Relaxed structures from a DFT study of the aqueous equilibrium [PdCl3(H2O)]⁻ ⇌ [PdCl3(OH)]²⁻ + H⁺

They can include metastable forms and fragments. Learned potentials proposed many of the starting structures.

A dissolved species (3 Cl, 2 H, 1 O and 1 Pd atoms, charge -1, singlet), relaxed in B3LYP-D4 in a continuum of water:
7
pbc="F F F"
Pd -0.671 -0.273 -0.042
Cl 0.131 -2.133 1.139
Cl -2.854 -0.974 0.125
Cl -1.269 1.667 -1.212
O 1.351 0.346 -0.248
H 1.891 0.05 0.506
H 1.422 1.317 -0.268

A dissolved species (3 Cl, 2 H, 1 O and 1 Pd atoms, charge -1, singlet), relaxed in B3LYP-D4 in a continuum of water:
7
pbc="F F F"
Pd 0.666 0.013 -0.286
Cl -0.151 -1.292 -2.053
Cl 2.68 0.362 -1.341
Cl 1.286 1.308 1.566
O -1.172 -0.351 0.714
H -1.394 0.384 1.313
H -1.914 -0.423 0.088

A dissolved species with 12 outer waters (3 Cl, 26 H, 13 O and 1 Pd atoms, charge -1, singlet), relaxed in B3LYP-D4 in a continuum of water:
43
pbc="F F F"
Pd -2.158 -0.66 0.165
Cl -1.286 -2.76 0.763
Cl -4.309 -1.515 0.203
Cl -2.942 1.431 -0.588
O -0.204 0.055 0.124
H 0.256 0.012 1.019
H -0.114 1.001 -0.189
O 1.379 -3.255 -2.762
H 1.681 -3.168 -3.679
H 0.4 -3.096 -2.796
O 1.171 -0.076 2.363
H 1.992 -0.496 1.999
H 0.735 -0.751 2.939
O 1.345 2.494 3.238
H 2.116 2.577 3.819
H 1.324 1.541 2.968
O 1.05 1.092 -2.997
H 1.496 0.365 -2.508
H 0.783 1.715 -2.286
O 1.401 4.048 1.005
H 1.44 3.497 1.83
H 2.325 4.179 0.742
O 1.948 -0.993 -1.308
H 1.782 -1.826 -1.815
H 1.105 -0.786 -0.849
O -0.313 -1.933 3.719
H 0.161 -2.663 4.145
H -0.676 -2.318 2.894
O -5.618 1.178 1.416
H -5.331 0.295 1.107
H -4.974 1.765 0.987
O -1.478 -0.027 -3.276
H -1.987 0.429 -2.582
H -0.574 0.369 -3.216
O -1.286 -2.702 -2.62
H -1.386 -2.761 -1.653
H -1.369 -1.736 -2.822
O 3.303 -1.203 1.071
H 2.915 -1.161 0.161
H 4.092 -0.641 1.039
O 0.09 2.539 -0.803
H -0.842 2.816 -0.81
H 0.561 3.129 -0.154

A dissolved species with 12 outer waters (3 Cl, 26 H, 13 O and 1 Pd atoms, charge -1, singlet), relaxed in B3LYP-D4 in a continuum of water:
43
pbc="F F F"
Pd -1.809 -0.499 -1.44
Cl -1.532 -2.73 -0.758
Cl -3.84 -1.019 -2.421
Cl -1.997 1.727 -2.174
O 0.03 -0.058 -0.58
H 0.247 -0.513 0.286
H 0.238 0.894 -0.423
O 1.293 2.154 -2.594
H 0.356 1.973 -2.793
H 1.264 2.396 -1.641
O 3.982 -0.341 0.096
H 3.495 0.231 0.725
H 3.532 -0.22 -0.77
O 2.368 1.068 1.944
H 1.761 0.296 2.064
H 2.654 1.334 2.83
O -1.726 -1.925 2.393
H -2.182 -1.048 2.311
H -1.819 -2.319 1.504
O 2.681 -2.764 0.638
H 2.277 -2.881 -0.254
H 3.246 -1.964 0.514
O 1.529 -2.738 -1.916
H 0.592 -2.658 -1.655
H 1.824 -1.823 -2.123
O 2.676 -0.217 -2.395
H 3.304 -0.235 -3.132
H 2.158 0.621 -2.513
O 0.787 -1.11 1.732
H -0.046 -1.487 2.11
H 1.378 -1.852 1.451
O -1.792 2.677 0.87
H -2.01 2.502 -0.071
H -2.245 3.508 1.085
O -5.123 -0.24 0.428
H -5.747 0.485 0.271
H -4.773 -0.461 -0.46
O -3.035 0.46 2.12
H -2.566 1.219 1.711
H -3.776 0.256 1.504
O 0.887 2.481 0.135
H 0.024 2.722 0.535
H 1.437 2.1 0.86

A dissolved species (3 Cl, 1 H, 1 O and 1 Pd atoms, charge -2, singlet), relaxed in B3LYP-D4 in a continuum of water:
6
pbc="F F F"
Pd -0.241 -0.221 -0.188
Cl -1.558 -1.607 1.215
Cl -1.294 -1.091 -2.126
Cl 1.139 1.218 -1.459
O 0.662 0.529 1.46
H 1.292 1.172 1.098

A dissolved species with 12 outer waters (3 Cl, 25 H, 13 O and 1 Pd atoms, charge -2, singlet), relaxed in B3LYP-D4 in a continuum of water:
42
pbc="F F F"
Pd -1.499 1.099 0.587
Cl -2.96 0.119 2.159
Cl -3.063 0.725 -1.142
Cl 0.003 2.13 -0.922
O -0.156 1.319 2.08
H 0.606 1.831 1.76
O -1.92 1.455 -4.069
H -1.179 0.837 -4.282
H -2.132 1.28 -3.129
O 0.122 -0.328 -4.629
H 0.419 -0.53 -3.706
H 0.885 0.097 -5.05
O 2.636 2.259 0.964
H 1.979 2.252 0.243
H 2.904 1.312 1.064
O -1.442 -2.128 -1.15
H -1.335 -2.308 -0.182
H -2.048 -1.361 -1.182
O 0.706 -0.895 5.253
H 1.545 -0.723 5.704
H 0.288 -0.003 5.138
O 0.928 -1.078 2.473
H 0.505 -0.183 2.3
H 0.943 -1.136 3.456
O -4.132 0.797 -5.56
H -4.683 1.593 -5.564
H -3.339 1.045 -5.021
O -1.221 -2.518 1.567
H -0.381 -2.096 1.88
H -1.893 -1.847 1.807
O 0.756 -0.791 -2.005
H -0.01 -1.333 -1.674
H 0.59 0.104 -1.642
O 3.332 -0.389 1.325
H 3.327 -0.836 0.446
H 2.509 -0.707 1.77
O 3.203 -1.648 -1.152
H 2.321 -1.347 -1.488
H 3.846 -1.304 -1.791
O -0.522 1.49 4.688
H -0.421 1.485 3.688
H -0.017 2.26 4.989

A dissolved species with 12 outer waters (3 Cl, 25 H, 13 O and 1 Pd atoms, charge -2, singlet), relaxed in B3LYP-D4 in a continuum of water:
42
pbc="F F F"
Pd -0.169 1.126 0.623
Cl -1.891 -0.156 1.621
Cl -1.227 1.158 -1.492
Cl 1.565 2.536 -0.122
O 0.778 1.039 2.404
H 1.574 1.585 2.296
O 3.099 0.224 -1.788
H 2.472 0.333 -2.545
H 2.827 0.942 -1.185
O 1.169 0.661 -3.716
H 0.898 -0.231 -4.042
H 0.464 0.909 -3.086
O -0.776 4.782 0.034
H -0.345 5.62 0.264
H -0.04 4.147 -0.067
O -0.817 2.456 4.004
H -0.201 1.912 3.432
H -0.236 3.045 4.508
O 2.006 -1.99 -0.516
H 1.889 -1.782 0.443
H 2.447 -1.202 -0.915
O -1.607 -3.154 0.446
H -1.713 -2.325 0.952
H -1.222 -2.837 -0.406
O 0.326 -4.756 1.594
H -0.014 -5.659 1.505
H -0.374 -4.186 1.192
O -0.378 -2.007 -1.748
H 0.509 -1.993 -1.287
H -0.705 -1.089 -1.663
O 0.339 -1.908 -4.393
H 0.068 -2.058 -3.452
H 1.085 -2.51 -4.538
O -2.397 3.877 2.178
H -1.806 4.171 1.453
H -1.815 3.39 2.806
O 1.605 -1.505 2.182
H 2.418 -1.603 2.698
H 1.321 -0.556 2.315
O -4.09 -0.27 -0.731
H -3.475 0.168 -1.345
H -3.559 -0.304 0.089
